Relaxed surfaces of NaInSnSb (R-3m)

Miller indices refer to the conventional cell with roughly a = 4.7 Å, c = 40.9 Å. A slab's termination, or an adsorbate's site, needn't be the most stable one. Unless it was free, the lattice is the bulk crystal's, which may come from another functional.

A (0001) slab (2 In, 2 Na, 2 Sb and 2 Sn atoms), relaxed in r2SCAN+rVV10:
8
Lattice="4.6439 0 0 -2.3219 4.0217 0 0 0 26.5754" pbc="T T F"
Na 0 0 7.414
Sb 0 2.681 8.853
In 2.322 1.341 10.027
Sn 2.322 1.341 12.83
Sn 0 0 13.745
In 0 0 16.549
Sb 0 2.681 17.723
Na 2.322 1.341 19.161
